Relaxed crystal structures

LuTaO4 (P2/c), relaxed in r2SCAN:
{"group": "P2/c", "cell": {"a": 5.653, "b": 5.692, "c": 5.931, "beta": 116.67}, "sites": [["Ta", "2e", 0, 0.1312, 0.25], ["Lu", "2f", 0.5, 0.6302, 0.25], ["O", "4g", 0.1832, 0.1129, 0.6439], ["O", "4g", 0.7208, 0.6437, 0.6673]]}

Lu2WO6 (Fddd), relaxed in r2SCAN:
{"group": "Fddd", "origin": 1, "cell": {"a": 5.665, "b": 17.232, "c": 10.591}, "sites": [["W", "8a", 0, 0, 0], ["Lu", "16f", 0, 0.334, 0], ["O", "16g", 0, 0, 0.1858], ["O", "32h", 0.7656, 0.0768, 0.0357]]}

LuAcWO6 (P-31c), relaxed in r2SCAN:
{"group": "P-31c", "cell": {"a": 5.495, "c": 10.44}, "sites": [["Ac", "2b", 0, 0, 0], ["Lu", "2c", "1/3", "2/3", 0.25], ["W", "2d", "2/3", "1/3", 0.25], ["O", "12i", 0.3883, 0.0359, 0.1449]]}

LuAcWO6 (P6322), relaxed in r2SCAN:
{"group": "P6_322", "cell": {"a": 5.469, "c": 10.575}, "sites": [["Ac", "2a", 0, 0, 0], ["Lu", "2c", "1/3", "2/3", 0.25], ["W", "2d", "2/3", "1/3", 0.25], ["O", "12i", 0.3863, 0.0357, 0.1461]]}

LuAcWO6 (P21/m), relaxed in r2SCAN:
{"group": "P2_1/m", "cell": {"a": 5.696, "b": 5.681, "c": 8.388, "beta": 89.8}, "sites": [["Lu", "2e", 0.2449, 0.25, 0.2741], ["Ac", "2e", 0.7433, 0.25, 0.0003], ["W", "2e", 0.251, 0.25, 0.7441], ["O", "2e", 0.2214, 0.25, 0.5323], ["O", "2e", 0.2807, 0.25, 1.0012], ["O", "4f", 0.0153, 0.0156, 0.7931], ["O", "4f", 0.4834, 0.0146, 0.7669]]}

LaLuWO6 (P21), relaxed in r2SCAN:
{"group": "P2_1", "cell": {"a": 5.63, "b": 5.619, "c": 8.29, "beta": 89.29}, "sites": [["Lu", "2a", 0.2384, 0.25, 0.2744], ["La", "2a", 0.743, 0.2334, 0.0015], ["W", "2a", 0.2544, 0.2528, 0.7438], ["O", "2a", 0.1872, 0.2459, 0.5339], ["O", "2a", 0.3175, 0.2639, 1.001], ["O", "2a", 0.0307, 1.005, 0.8104], ["O", "2a", 0.9999, 0.4744, 0.8116], ["O", "2a", 0.5062, 0.0409, 0.751], ["O", "2a", 0.458, 0.516, 0.749]]}

LuAcWO6 (P-6c2), relaxed in r2SCAN:
{"group": "P-6c2", "cell": {"a": 5.462, "c": 10.602}, "sites": [["Ac", "2b", 0, 0, 0.25], ["Lu", "2c", "1/3", "2/3", 0], ["W", "2e", "2/3", "1/3", 0], ["O", "12l", 0.3859, 0.0352, 0.1037]]}
